Relaxed point defects in Mg3Si2 (P4/mbm)

Each is one defect in a periodic cell, named by the atoms that it adds and removes. Nearby atoms may have rearranged, and its site needn't be the most stable one. Unless it was free, the lattice is the bulk crystal's, which may come from another functional.

One interstitial Be atom (BeMg48Si32), relaxed in r2SCAN with the lattice free:
81
Lattice="-6.9203 -6.9203 -8.0846 -6.8725 6.8726 -8.0846 -0.0956 -27.5859 -16.1693" pbc="T T T"
Si -11.258 -28.432 -28.294
Mg -10.43 -31.025 -28.249
Mg -9.193 -28.78 -26.295
Mg -9.173 -21.994 -26.276
Mg -11.683 -19.484 -26.276
Si -7.891 -30.274 -24.362
Si -7.806 -23.345 -24.258
Si -11.26 -21.571 -24.265
Si -9.61 -19.921 -24.296
Mg -6.916 -27.671 -24.049
Mg -6.272 -30.329 -22.238
Mg -8.197 -25.369 -22.238
Mg -5.731 -22.913 -22.238
Mg -9.194 -21.945 -22.238
Mg -8.318 -18.628 -22.238
Mg -9.22 -15.13 -22.238
Mg -6.916 -27.671 -20.427
Si -6.15 -24.984 -20.212
Si -7.806 -23.345 -20.219
Mg -6.977 -20.745 -20.185
Si -11.2 -14.649 -20.209
Si -9.516 -13.018 -20.231
Si -4.292 -28.349 -20.129
Si -6.17 -18.154 -20.114
Si -7.843 -16.481 -20.114
Mg -5.752 -22.935 -18.196
Mg -4.676 -19.457 -18.181
Mg -8.172 -18.483 -18.197
Mg -5.709 -16.021 -18.209
Mg -9.146 -14.987 -18.181
Mg -8.169 -11.607 -18.196
Mg -9.125 -8.201 -18.2
Mg -11.635 -5.691 -18.2
Si -11.117 -7.683 -16.262
Si -9.456 -6.022 -16.255
Mg -3.562 -24.16 -16.206
Si -4.328 -21.522 -16.182
Mg -6.921 -20.694 -16.227
Si -2.644 -19.891 -16.161
Si -6.107 -18.067 -16.166
Si -7.756 -16.418 -16.166
Si -6.114 -11.197 -16.173
Si -7.752 -9.541 -16.18
Mg -3.491 -17.264 -16.127
Mg -6.952 -13.802 -16.127
Mg -4.727 -19.5 -14.153
Mg -5.717 -16.028 -14.153
Mg -4.714 -12.585 -14.153
Mg -8.138 -11.587 -14.153
Mg -5.682 -9.121 -14.153
Mg -8.877 -8.007 -14.153
Mg -8.113 -4.679 -14.153
Mg -11.643 1.134 -14.153
Mg -3.491 -17.264 -12.18
Mg -6.952 -13.802 -12.18
Si -4.339 -14.651 -12.126
Si -2.69 -13.001 -12.096
Si -6.114 -11.197 -12.134
Mg -3.514 -10.368 -12.101
Si -7.752 -9.541 -12.127
Mg -6.873 -6.901 -12.08
Si -9.456 -6.022 -12.052
Si -6.059 -4.274 -12.141
Si -7.708 -2.625 -12.141
Si -9.532 0.838 -12.146
Mg -5.704 -9.142 -10.111
Mg -4.628 -5.664 -10.125
Mg -8.124 -4.69 -10.109
Mg -5.662 -2.228 -10.098
Mg -8.121 2.185 -10.111
Si -6.122 -4.361 -8.193
Mg -3.462 -10.312 -8.142
Si -4.29 -7.718 -8.097
Mg -6.929 -6.952 -8.121
Si -2.659 -6.035 -8.076
Si -6.055 2.602 -8.095
Mg -3.519 -3.387 -7.88
Mg -2.269 -8.118 -6.069
Be -4.51 -1.075 -6.069
Mg -4.521 1.478 -6.069
Mg -3.519 -3.387 -4.257
